Relaxed structures from a DFT study of an O vacancy holding one H in amorphous InGaZnO4 (cooled at 3 K/ps)

They can include metastable forms and reference structures, such as a clean host or a free molecule. Learned potentials proposed many of the starting structures, and made any amorphous part.

A periodic cell (Ga24HIn24O95Zn24, charge +1), relaxed in HSE06:
168
Lattice="12.7998 0 0 0 12.7998 0 0 0 12.7998" pbc="T T T"
In 1.538 2.42 0.063
O 7.076 11.423 0.097
O 4.23 6.436 0.357
O 6.389 8.754 0.393
O 1.632 11.714 0.382
O 9.634 10.332 0.609
O 11.509 12.228 0.74
O 4.631 3.499 0.889
O 1.919 4.639 0.852
In 10.481 6.339 0.856
Ga 3.533 8.057 0.944
O 12.551 1.932 1.138
O 1.703 8.112 1.064
O 9.204 4.548 1.233
O 11.911 4.799 1.203
O 4.569 10.824 1.198
In 3.305 12.534 1.275
Ga 3.707 4.992 1.357
O 12.481 9.631 1.377
O 5.233 0.588 1.536
Ga 0.206 11.438 1.474
Zn 9.499 12.255 1.629
O 2.42 1.551 1.76
In 10.795 3.109 1.815
O 6.843 6.333 1.763
Ga 6.243 11.795 1.757
Ga 5.333 2.321 2.113
H 8.537 7.591 2.106
O 9.9 1.281 2.171
Ga 0.636 5.031 2.199
Ga 7.703 4.809 2.264
In 10.49 9.202 2.292
O 7.052 3.035 2.4
Zn 6.463 8.451 2.427
O 4.325 8.227 2.62
O 7.705 12.671 2.597
Ga 0.766 8.545 2.662
O 8.574 8.291 2.776
O 0.442 6.658 3.02
In 0.846 1.444 3.094
O 6.325 10.449 3.12
O 3.472 5.219 3.152
O 10.016 11.052 3.227
O 0.313 12.036 3.215
O 0.707 3.681 3.438
In 4.148 10.153 3.462
O 3.196 11.985 3.469
In 8.479 1.754 3.614
O 4.623 2.601 3.773
O 11.951 8.768 3.759
O 1.941 9.454 3.832
O 10.108 3.301 3.985
O 7.831 5.082 4.085
In 8.054 11.295 4.112
Zn 2.712 3.594 4.159
In 4.538 6.645 4.202
In 11.154 12.417 4.34
Zn 3.948 0.791 4.355
Zn 6.218 3.791 4.419
O 10.301 6.38 4.369
Ga 11.952 7.033 4.394
Zn 8.289 7.075 4.431
O 6.328 7.726 4.448
O 12.153 1.366 4.517
O 2.229 1.694 4.73
Zn 11.979 3.195 4.809
O 9.146 0.151 5.034
In 1.436 11.336 5.016
O 7.224 2.347 5.181
In 9.531 4.729 5.417
O 5.334 5.138 5.484
Zn 1.776 8.353 5.522
O 8.124 9.805 5.463
O 5.422 0.018 5.567
O 4.587 10.075 5.569
O 0.368 7.009 5.777
O 3.329 7.276 5.797
O 12.195 11.583 5.941
O 2.19 4.179 6.042
In 6.268 9.002 6.105
O 11.967 4.516 6.169
Ga 5.968 1.608 6.338
Ga 0.837 5.346 6.395
O 8.456 6.439 6.372
O 2.711 12.364 6.425
O 1.352 9.873 6.617
Ga 4.394 11.631 6.566
Zn 4.073 4.252 6.654
Zn 6.617 5.883 6.746
In 2.299 1.68 6.828
O 4.353 2.368 6.796
Zn 8.691 0.564 6.853
Zn 12.185 9.851 7.076
Ga 8.959 10.005 7.101
O 10.424 8.988 7.259
O 9.576 4.057 7.499
Ga 3.85 7.257 7.533
O 5.674 7.529 7.511
Zn 9.741 7.209 7.635
Zn 12.019 12.719 7.56
O 7.192 1.475 7.685
O 0.503 1.274 7.809
O 8.601 11.633 7.785
O 7.417 9.352 7.946
O 10.194 0.993 8.148
Zn 11.552 4.802 8.104
O 3.853 5.493 8.155
O 0.74 5.565 8.273
O 4.955 11.143 8.263
O 6.442 4.817 8.368
Zn 1.887 9.875 8.551
Ga 9.935 2.68 8.717
Zn 8.264 4.859 8.797
O 3.08 8.276 8.83
O 11.42 11.316 8.788
O 2.37 2.783 8.941
O 11.018 6.46 8.948
O 0.1 9.025 8.881
Zn 6.818 11.014 8.965
Zn 2.238 4.739 9.071
O 8.524 6.779 9.262
Zn 0.054 7.149 9.34
O 4.65 0.838 9.384
In 6.808 7.958 9.373
O 11.513 3.316 9.457
In 6.683 1.848 9.597
Ga 5.078 5.112 9.595
In 9.604 12.216 9.569
In 0.467 2.154 9.671
Ga 4.062 11.922 9.717
O 2.322 11.366 9.782
O 8.544 3.114 9.897
Ga 11.531 9.775 9.893
Ga 3.647 2.157 10.135
O 7.47 12.54 10.053
O 5.101 3.345 10.206
O 5.5 6.754 10.492
Ga 9.908 6.929 10.593
O 6.577 9.649 10.63
O 9.75 10.296 10.649
O 3.227 5.34 10.651
In 3.379 7.446 10.715
O 11.324 8.129 11.009
O 1.206 7.162 11.135
O 0.205 0.898 11.304
O 0.72 3.706 11.295
Zn 1.17 11.921 11.257
Zn 11.653 4.061 11.422
O 4.911 11.697 11.362
O 10.257 0.022 11.459
O 12.456 10.486 11.454
O 10.258 5.378 11.592
O 2.983 1.591 11.69
O 6.685 1.671 11.737
Ga 6.53 12.654 11.66
Zn 1.638 5.36 11.832
O 8.498 7.501 11.834
In 8.792 3.777 11.965
O 6.986 4.691 11.989
Zn 5.658 3.283 12.126
O 3.769 8.929 12.097
In 8.173 9.546 12.088
Ga 10.76 11.14 12.13
In 0.202 8.571 12.337
Ga 5.264 10.06 12.286
O 10.534 2.685 12.37
Ga 11.51 1.054 12.473
In 6.528 6.672 12.526

A periodic cell (Ga24HIn24O95Zn24, charge +1), relaxed in r2SCAN:
168
Lattice="12.7998 0 0 0 12.7998 0 0 0 12.7998" pbc="T T T"
In 1.541 2.423 0.055
O 7.036 11.38 0.096
O 4.218 6.413 0.322
O 1.612 11.678 0.346
O 6.334 8.708 0.409
O 9.692 10.185 0.466
O 11.504 12.182 0.669
O 1.9 4.633 0.838
O 4.626 3.488 0.905
In 10.357 6.303 1.002
Ga 3.599 8.055 0.955
O 12.554 1.915 1.138
O 1.765 8.084 1.084
O 11.874 4.798 1.191
O 4.534 10.803 1.192
O 9.16 4.477 1.282
In 3.295 12.523 1.26
Ga 3.692 4.985 1.359
O 12.51 9.6 1.352
Ga 0.187 11.417 1.469
O 5.252 0.567 1.568
Zn 9.597 12.211 1.59
O 2.442 1.556 1.753
O 6.729 6.256 1.823
Ga 6.245 11.769 1.791
In 10.789 3.076 1.883
Ga 5.362 2.315 2.124
Ga 0.614 5.019 2.19
Ga 7.679 4.78 2.332
In 10.447 9.008 2.269
O 10.087 1.156 2.37
O 7.107 2.956 2.399
Zn 6.627 8.363 2.436
O 7.822 12.527 2.516
O 4.372 8.192 2.626
Ga 0.777 8.542 2.66
O 0.46 6.648 3.012
O 8.517 8.715 3.049
In 0.857 1.47 3.104
O 6.262 10.443 3.137
O 10.212 11.004 3.084
O 3.443 5.211 3.153
O 0.331 12.089 3.167
O 0.675 3.682 3.447
In 4.153 10.12 3.473
O 3.185 11.979 3.481
In 8.455 1.6 3.634
O 4.662 2.619 3.788
O 11.988 8.768 3.781
O 1.962 9.453 3.818
In 8.235 10.883 3.876
O 10.116 3.269 4.027
O 7.815 5.099 4.139
Zn 2.732 3.61 4.157
O 10.315 6.38 4.246
In 4.589 6.628 4.173
In 11.137 12.494 4.237
Zn 3.976 0.791 4.32
Ga 11.974 7.023 4.387
Zn 8.38 7.25 4.399
Zn 6.253 3.768 4.48
O 6.342 7.724 4.521
O 12.263 1.35 4.671
O 2.286 1.717 4.699
Zn 11.961 3.17 4.884
O 9.136 0.004 4.99
In 1.448 11.366 4.97
O 7.232 2.285 5.195
In 9.543 4.779 5.398
O 5.353 5.137 5.497
Zn 1.814 8.338 5.487
O 5.349 0.025 5.582
O 8.103 9.836 5.595
O 4.515 10.055 5.614
O 0.366 7.025 5.801
O 3.325 7.224 5.778
O 12.185 11.561 5.854
O 2.176 4.159 6.058
O 11.922 4.565 6.184
In 6.251 9.042 6.155
O 8.526 6.548 6.343
Ga 5.94 1.591 6.357
Ga 0.824 5.338 6.386
O 2.647 12.371 6.483
O 1.349 9.852 6.585
Ga 4.34 11.635 6.583
Zn 4.085 4.275 6.653
Zn 6.679 5.955 6.685
Zn 8.65 0.522 6.758
In 2.287 1.728 6.805
O 4.352 2.398 6.837
Zn 12.201 9.811 6.857
Ga 8.97 10.031 7.181
Zn 12.018 0.035 7.347
O 10.482 9.057 7.38
O 9.574 4.155 7.52
Ga 3.847 7.261 7.515
O 5.673 7.536 7.544
O 0.43 1.422 7.715
O 7.185 1.421 7.68
Zn 9.743 7.255 7.698
O 8.584 11.664 7.833
O 10.16 1.056 8.03
O 7.454 9.343 8.046
Zn 11.506 4.88 8.158
O 3.812 5.498 8.161
O 6.404 4.81 8.28
O 0.704 5.552 8.275
O 4.953 11.12 8.27
Zn 1.896 9.903 8.499
Ga 9.909 2.713 8.667
Zn 8.19 4.808 8.811
O 3.019 8.259 8.807
O 11.522 11.596 8.756
O 0.097 9.034 8.88
O 2.34 2.779 8.954
Zn 6.818 11.024 8.986
Zn 2.213 4.727 9.076
O 11.059 6.586 9.109
O 8.513 6.701 9.236
Zn 0.165 7.165 9.283
O 4.641 0.833 9.364
In 6.821 7.936 9.427
O 11.446 3.364 9.489
In 9.618 12.323 9.526
In 6.669 1.82 9.591
In 0.397 2.182 9.638
Ga 5.076 5.091 9.552
Ga 11.599 10.022 9.661
Ga 4.061 11.916 9.717
O 2.316 11.358 9.764
O 8.508 3.075 9.879
Ga 3.626 2.145 10.121
O 7.458 12.537 10.095
O 5.091 3.333 10.186
O 5.482 6.715 10.485
O 9.893 10.225 10.489
Ga 9.837 6.806 10.631
O 3.184 5.307 10.665
In 3.39 7.417 10.699
O 6.51 9.664 10.657
O 1.187 7.178 11.089
Zn 1.182 11.956 11.228
O 0.195 0.902 11.283
O 0.663 3.708 11.307
O 12.484 10.461 11.354
O 4.869 11.739 11.391
O 10.221 0.001 11.451
Zn 11.605 4.061 11.527
O 10.139 5.286 11.647
O 11.227 7.913 11.624
O 3.006 1.573 11.7
O 8.419 7.507 11.747
Ga 6.512 12.669 11.699
O 6.705 1.695 11.778
Zn 1.591 5.363 11.824
In 8.709 3.655 12.003
O 6.945 4.668 11.958
Ga 10.771 11.096 12.039
Zn 5.593 3.277 12.112
H 10.632 8.494 12.122
O 3.725 8.931 12.08
In 8.075 9.537 12.122
In 0.426 8.686 12.325
Ga 5.218 10.072 12.288
O 10.487 2.623 12.441
Ga 11.513 1.034 12.467
In 6.475 6.619 12.567

A periodic cell (Ga24HIn24O95Zn24, charge +1), relaxed in HSE06:
168
Lattice="12.7998 0 0 0 12.7998 0 0 0 12.7998" pbc="T T T"
In 1.525 2.419 0.059
O 7.037 11.386 0.101
O 4.227 6.405 0.337
O 6.342 8.71 0.4
O 1.608 11.693 0.371
O 9.688 10.173 0.47
O 11.497 12.192 0.684
O 1.898 4.633 0.844
O 4.616 3.477 0.898
In 10.362 6.307 1.01
Ga 3.599 8.042 0.959
O 12.536 1.924 1.131
O 1.767 8.106 1.082
O 11.861 4.802 1.222
O 4.531 10.809 1.183
O 9.154 4.491 1.267
In 3.282 12.505 1.309
Ga 3.692 4.976 1.361
O 12.509 9.602 1.353
Ga 0.178 11.417 1.477
O 5.232 0.562 1.601
Zn 9.583 12.241 1.606
O 2.41 1.535 1.748
O 6.763 6.28 1.804
Ga 6.236 11.768 1.79
In 10.768 3.094 1.86
Ga 5.336 2.315 2.131
O 9.959 1.239 2.248
Ga 0.613 5.015 2.192
Ga 7.68 4.791 2.321
In 10.443 9.01 2.267
O 7.06 2.993 2.439
Zn 6.632 8.358 2.435
O 4.36 8.189 2.632
O 7.8 12.508 2.555
Ga 0.776 8.545 2.658
O 0.46 6.651 2.996
In 0.839 1.459 3.098
O 8.529 8.719 3.072
O 6.255 10.418 3.113
O 10.205 11.017 3.086
O 3.462 5.212 3.151
O 0.336 12.067 3.183
O 0.688 3.677 3.442
In 4.162 10.106 3.481
O 3.191 11.952 3.49
In 8.457 1.603 3.644
O 4.623 2.607 3.786
O 11.98 8.76 3.762
O 1.956 9.446 3.825
In 8.223 10.862 3.854
O 10.104 3.281 4.017
O 7.829 5.111 4.125
Zn 2.721 3.596 4.156
In 4.579 6.628 4.183
Zn 3.954 0.784 4.337
O 10.329 6.368 4.263
In 11.151 12.434 4.289
Ga 11.98 7.022 4.372
Zn 8.377 7.212 4.384
Zn 6.251 3.757 4.453
O 6.335 7.713 4.528
O 12.197 1.351 4.585
O 2.246 1.692 4.71
Zn 11.951 3.176 4.852
O 9.172 0.036 4.995
In 1.461 11.345 4.978
O 7.219 2.275 5.188
In 9.543 4.775 5.391
O 5.354 5.125 5.479
Zn 1.811 8.329 5.493
O 5.341 0.029 5.587
O 8.046 9.916 5.605
O 4.532 10.056 5.609
O 0.376 7.003 5.775
O 3.342 7.24 5.786
O 12.218 11.572 5.883
O 2.186 4.165 6.051
In 6.25 9.032 6.148
O 11.939 4.543 6.186
O 8.527 6.522 6.343
Ga 5.94 1.587 6.358
Ga 0.826 5.327 6.381
O 2.657 12.357 6.47
Zn 4.09 4.269 6.648
O 1.35 9.844 6.593
Ga 4.351 11.629 6.579
Zn 6.667 5.954 6.672
Zn 8.661 0.517 6.775
In 2.296 1.709 6.805
O 4.344 2.386 6.828
Zn 12.2 9.818 6.893
Ga 8.958 10.036 7.169
O 10.459 9.049 7.305
Zn 12.032 0.036 7.392
O 9.588 4.14 7.512
Ga 3.858 7.261 7.521
O 5.679 7.543 7.544
O 0.466 1.405 7.741
O 7.179 1.428 7.684
Zn 9.74 7.261 7.691
O 8.602 11.658 7.849
O 7.456 9.333 8.035
O 10.161 1.052 8.065
Zn 11.519 4.875 8.149
O 3.829 5.5 8.156
O 6.411 4.825 8.28
O 0.713 5.566 8.264
O 4.955 11.138 8.269
Zn 1.9 9.897 8.51
Ga 9.916 2.715 8.678
Zn 8.202 4.815 8.781
O 3.034 8.256 8.813
O 11.515 11.576 8.76
O 0.083 9.04 8.887
O 2.346 2.791 8.957
Zn 6.823 11.013 8.988
Zn 2.225 4.738 9.06
O 11.056 6.582 9.101
O 8.518 6.71 9.238
Zn 0.157 7.166 9.293
O 4.644 0.841 9.386
In 6.831 7.936 9.421
O 11.469 3.356 9.472
Ga 5.087 5.099 9.548
In 9.625 12.31 9.54
In 6.673 1.813 9.596
In 0.423 2.187 9.65
Ga 11.624 10.037 9.71
Ga 4.063 11.923 9.714
O 2.321 11.364 9.772
O 8.512 3.087 9.879
Ga 3.632 2.162 10.123
O 7.469 12.533 10.091
O 5.095 3.346 10.189
O 5.492 6.72 10.481
O 9.913 10.229 10.507
Ga 9.842 6.815 10.627
O 3.185 5.336 10.653
In 3.396 7.426 10.696
O 6.542 9.652 10.653
O 1.189 7.192 11.099
O 0.173 0.906 11.275
O 0.671 3.713 11.312
Zn 1.202 11.978 11.251
O 12.495 10.465 11.387
O 4.888 11.712 11.369
Zn 11.606 4.05 11.489
O 10.222 12.791 11.459
O 10.16 5.304 11.642
O 11.231 7.93 11.611
O 2.956 1.585 11.672
O 8.424 7.51 11.745
Ga 6.515 12.651 11.683
O 6.679 1.673 11.757
Zn 1.608 5.364 11.824
In 8.733 3.698 11.985
O 6.958 4.671 11.983
Zn 5.616 3.276 12.117
H 10.632 8.497 12.113
O 3.746 8.91 12.085
In 8.076 9.53 12.129
Ga 10.77 11.099 12.064
In 0.418 8.68 12.339
Ga 5.221 10.068 12.295
O 10.487 2.639 12.402
Ga 11.499 1.041 12.467
In 6.484 6.626 12.561

A periodic cell (Ga24HIn24O95Zn24, charge +1), relaxed in r2SCAN:
168
Lattice="12.7998 0 0 0 12.7998 0 0 0 12.7998" pbc="T T T"
In 1.555 2.414 0.055
O 7.022 11.403 0.086
O 4.111 6.435 0.304
O 6.396 8.711 0.374
O 1.616 11.687 0.368
O 9.613 10.35 0.594
O 11.51 12.229 0.722
O 1.906 4.621 0.842
O 4.636 3.506 0.88
Ga 3.487 8.086 0.94
O 1.662 8.136 1.048
O 12.575 1.921 1.153
O 4.553 10.799 1.195
O 9.18 4.579 1.311
In 3.296 12.523 1.254
O 11.902 4.784 1.357
Ga 3.696 4.983 1.362
O 12.42 9.625 1.391
O 5.236 0.576 1.505
Ga 0.188 11.423 1.474
In 10.501 6.324 1.642
Zn 9.52 12.23 1.616
O 2.462 1.564 1.759
O 6.514 6.175 1.842
Ga 6.234 11.787 1.771
In 10.799 3.058 1.856
Ga 5.343 2.308 2.091
Ga 0.697 5.013 2.25
O 10.025 1.18 2.319
Ga 7.615 4.789 2.267
O 7.082 2.974 2.372
Zn 6.643 8.44 2.412
In 10.402 9.183 2.363
O 4.323 8.213 2.583
O 7.726 12.656 2.557
Ga 0.739 8.574 2.663
O 8.562 8.35 2.859
O 0.505 6.669 3.031
In 0.88 1.446 3.103
O 6.312 10.45 3.126
O 3.417 5.205 3.151
O 10.055 11.076 3.222
O 0.316 12.061 3.199
In 4.146 10.127 3.448
O 0.75 3.669 3.491
O 3.206 11.99 3.467
In 8.466 1.717 3.629
O 4.652 2.608 3.763
O 11.959 8.763 3.816
O 1.942 9.469 3.813
O 10.114 3.244 4.025
O 10.442 6.206 4.02
O 7.828 5.097 4.084
In 4.57 6.638 4.127
In 8.09 11.231 4.07
Zn 2.746 3.576 4.171
Zn 3.991 0.78 4.337
Zn 8.281 7.136 4.323
In 11.146 12.497 4.306
Zn 6.218 3.787 4.437
Ga 12.011 7.016 4.409
O 6.31 7.743 4.46
O 12.255 1.369 4.626
O 2.291 1.68 4.723
Zn 11.999 3.19 4.844
O 9.125 0.13 5.039
In 1.436 11.364 5.004
O 7.226 2.355 5.197
In 9.55 4.744 5.376
O 5.353 5.153 5.477
Zn 1.801 8.361 5.495
O 8.133 9.822 5.504
O 5.421 0.017 5.578
O 4.538 10.07 5.577
O 3.309 7.225 5.749
O 0.372 7.027 5.826
O 12.176 11.581 5.921
O 2.185 4.14 6.066
O 11.939 4.575 6.141
In 6.262 9.042 6.094
O 8.556 6.507 6.265
Ga 5.971 1.609 6.354
Ga 0.853 5.341 6.393
O 2.692 12.369 6.47
Zn 4.088 4.269 6.632
O 1.36 9.873 6.592
Ga 4.374 11.633 6.572
Zn 6.687 5.929 6.674
Zn 8.687 0.57 6.837
In 2.299 1.7 6.828
O 4.371 2.393 6.816
Zn 12.197 9.856 7.026
Ga 8.968 10.033 7.129
O 10.442 9.022 7.313
O 9.564 4.111 7.514
Ga 3.842 7.254 7.484
O 5.671 7.532 7.475
Zn 12.012 12.727 7.522
Zn 9.749 7.236 7.626
O 7.209 1.48 7.69
O 0.471 1.301 7.779
O 8.57 11.659 7.807
O 7.42 9.362 7.962
O 10.186 1.016 8.125
Zn 11.55 4.796 8.098
O 3.851 5.494 8.139
O 0.75 5.541 8.272
O 4.951 11.119 8.265
O 6.489 4.939 8.352
Zn 1.89 9.899 8.515
Ga 9.913 2.7 8.708
O 3.057 8.271 8.787
O 11.421 11.354 8.79
O 2.371 2.768 8.936
Zn 8.286 4.893 8.866
O 11.072 6.499 8.884
O 0.111 9.042 8.857
Zn 6.816 11.032 8.958
Zn 2.247 4.718 9.067
O 8.559 6.837 9.313
Zn 0.129 7.165 9.27
In 6.768 7.947 9.332
O 4.661 0.829 9.367
O 11.501 3.32 9.451
In 6.705 1.842 9.61
Ga 5.086 5.122 9.564
In 9.6 12.254 9.568
In 0.448 2.15 9.66
Ga 4.047 11.919 9.705
O 2.303 11.367 9.766
O 8.527 3.12 9.912
Ga 11.521 9.787 9.853
Ga 3.663 2.155 10.118
O 7.446 12.534 10.086
O 5.126 3.354 10.164
O 5.481 6.761 10.5
Ga 10.046 6.873 10.531
O 3.225 5.315 10.643
O 6.554 9.631 10.629
O 9.727 10.309 10.631
In 3.345 7.443 10.689
O 11.316 8.156 11.005
O 1.189 7.153 11.107
Zn 1.154 11.905 11.245
O 0.23 0.902 11.321
O 0.704 3.704 11.298
Zn 11.651 4.08 11.44
O 10.219 5.302 11.447
O 12.446 10.495 11.429
O 4.864 11.699 11.37
O 10.255 0.046 11.459
O 3.042 1.605 11.701
Ga 6.469 12.672 11.678
O 6.661 1.683 11.763
Zn 1.627 5.359 11.824
O 8.587 7.508 11.918
In 8.796 3.838 12
O 6.956 4.727 11.995
Zn 5.636 3.294 12.102
O 3.748 8.932 12.079
In 8.136 9.638 12.064
Ga 10.756 11.144 12.116
In 0.176 8.574 12.329
Ga 5.24 10.055 12.289
O 10.526 2.692 12.44
Ga 11.523 1.06 12.479
In 6.296 6.626 12.604
H 9.062 7.366 12.759

A periodic cell (Ga24HIn24O95Zn24, charge +1), relaxed in HSE06:
168
Lattice="12.7998 0 0 0 12.7998 0 0 0 12.7998" pbc="T T T"
In 1.527 2.398 0.043
O 6.995 11.394 0.091
O 4.157 6.411 0.343
O 6.409 8.712 0.363
O 1.61 11.704 0.388
O 9.619 10.339 0.576
O 11.514 12.242 0.723
O 1.894 4.621 0.843
O 4.634 3.501 0.887
Ga 3.507 8.06 0.948
O 1.683 8.132 1.036
O 12.544 1.942 1.147
O 4.53 10.798 1.185
O 9.177 4.581 1.301
In 3.282 12.5 1.312
O 11.873 4.796 1.389
Ga 3.676 4.962 1.369
O 12.452 9.617 1.357
Ga 0.179 11.426 1.486
O 5.227 0.563 1.572
Zn 9.542 12.253 1.609
O 2.422 1.539 1.745
In 10.479 6.307 1.652
In 10.761 3.072 1.838
O 6.692 6.295 1.819
Ga 6.219 11.767 1.791
O 9.818 1.291 2.125
Ga 5.309 2.31 2.114
Ga 0.684 4.999 2.247
Ga 7.634 4.801 2.281
In 10.442 9.144 2.289
O 7.019 3.025 2.449
Zn 6.629 8.407 2.405
O 4.315 8.189 2.601
Ga 0.758 8.566 2.645
O 7.75 12.52 2.597
O 0.491 6.663 3.001
In 0.858 1.434 3.094
O 8.538 8.699 3.07
O 6.247 10.396 3.103
O 3.442 5.205 3.154
O 10.183 11.074 3.15
O 0.342 12.038 3.215
O 0.755 3.66 3.482
In 4.139 10.099 3.467
O 3.202 11.957 3.488
In 8.453 1.619 3.649
O 4.596 2.592 3.774
O 11.97 8.758 3.771
O 1.946 9.447 3.813
In 8.193 10.905 3.88
O 10.084 3.252 4.011
O 10.416 6.248 4.02
O 7.838 5.148 4.084
Zn 2.731 3.556 4.175
In 4.558 6.632 4.162
Zn 8.285 7.197 4.341
Zn 3.958 0.77 4.361
Zn 6.23 3.755 4.419
Ga 12.01 7.025 4.38
In 11.164 12.417 4.381
O 12.155 1.371 4.496
O 6.299 7.732 4.505
O 2.233 1.648 4.742
Zn 11.967 3.185 4.814
O 9.172 0.071 5.017
In 1.459 11.345 5.011
O 7.21 2.303 5.181
In 9.539 4.756 5.352
O 5.366 5.128 5.462
Zn 1.796 8.346 5.496
O 5.367 0.026 5.602
O 8.043 9.919 5.595
O 4.516 10.063 5.594
O 0.371 7.007 5.788
O 3.314 7.224 5.768
O 12.23 11.595 5.963
O 2.195 4.152 6.054
O 11.946 4.563 6.123
In 6.235 9.057 6.122
O 8.572 6.508 6.271
Ga 5.961 1.591 6.367
Ga 0.849 5.331 6.376
O 2.677 12.353 6.486
Zn 4.093 4.264 6.626
O 1.365 9.858 6.592
Ga 4.362 11.626 6.584
Zn 6.684 5.947 6.65
Zn 8.684 0.522 6.808
In 2.308 1.68 6.836
O 4.361 2.386 6.821
Zn 12.2 9.863 7.05
Ga 8.949 10.046 7.167
O 10.428 9.038 7.268
O 9.575 4.108 7.494
Ga 3.851 7.253 7.496
O 5.672 7.543 7.489
Zn 9.755 7.257 7.63
Zn 12.019 12.741 7.569
O 7.21 1.468 7.691
O 0.493 1.305 7.8
O 8.571 11.661 7.858
O 7.419 9.351 7.995
O 10.178 1.012 8.129
Zn 11.549 4.805 8.076
O 3.868 5.494 8.137
O 6.503 4.972 8.343
O 0.756 5.553 8.251
O 4.946 11.13 8.274
Zn 1.896 9.901 8.519
Ga 9.912 2.7 8.69
Zn 8.3 4.898 8.836
O 3.064 8.267 8.794
O 11.418 11.354 8.804
O 2.375 2.782 8.936
O 11.079 6.506 8.884
O 0.107 9.053 8.865
Zn 2.257 4.732 9.049
Zn 6.812 11.025 8.982
O 8.574 6.843 9.318
Zn 0.132 7.17 9.268
In 6.784 7.936 9.343
O 4.662 0.838 9.385
O 11.509 3.317 9.418
In 6.715 1.825 9.611
Ga 5.105 5.127 9.552
In 9.605 12.262 9.581
In 0.465 2.17 9.664
Ga 4.045 11.928 9.709
O 2.305 11.375 9.774
O 8.53 3.128 9.901
Ga 11.532 9.8 9.873
Ga 3.673 2.18 10.111
O 7.452 12.535 10.105
O 5.141 3.367 10.159
O 5.497 6.755 10.502
Ga 10.061 6.892 10.531
O 3.227 5.339 10.633
O 6.567 9.62 10.633
O 9.744 10.315 10.637
In 3.359 7.447 10.68
O 11.343 8.162 11.016
O 1.208 7.167 11.107
O 0.222 0.926 11.319
O 0.7 3.715 11.294
Zn 1.164 11.929 11.261
Zn 11.638 4.072 11.388
O 10.228 5.326 11.449
O 12.458 10.507 11.436
O 4.87 11.682 11.357
O 10.263 0.043 11.461
O 3.021 1.653 11.683
Ga 6.459 12.663 11.679
O 6.634 1.67 11.752
Zn 1.64 5.357 11.816
O 8.613 7.539 11.907
In 8.809 3.867 11.98
O 6.966 4.725 12.037
Zn 5.641 3.293 12.106
O 3.777 8.897 12.087
In 8.136 9.654 12.053
Ga 10.765 11.15 12.12
In 0.225 8.601 12.306
Ga 5.244 10.056 12.301
O 10.527 2.716 12.391
Ga 11.506 1.079 12.475
In 6.311 6.633 12.598
H 9.077 7.398 12.746
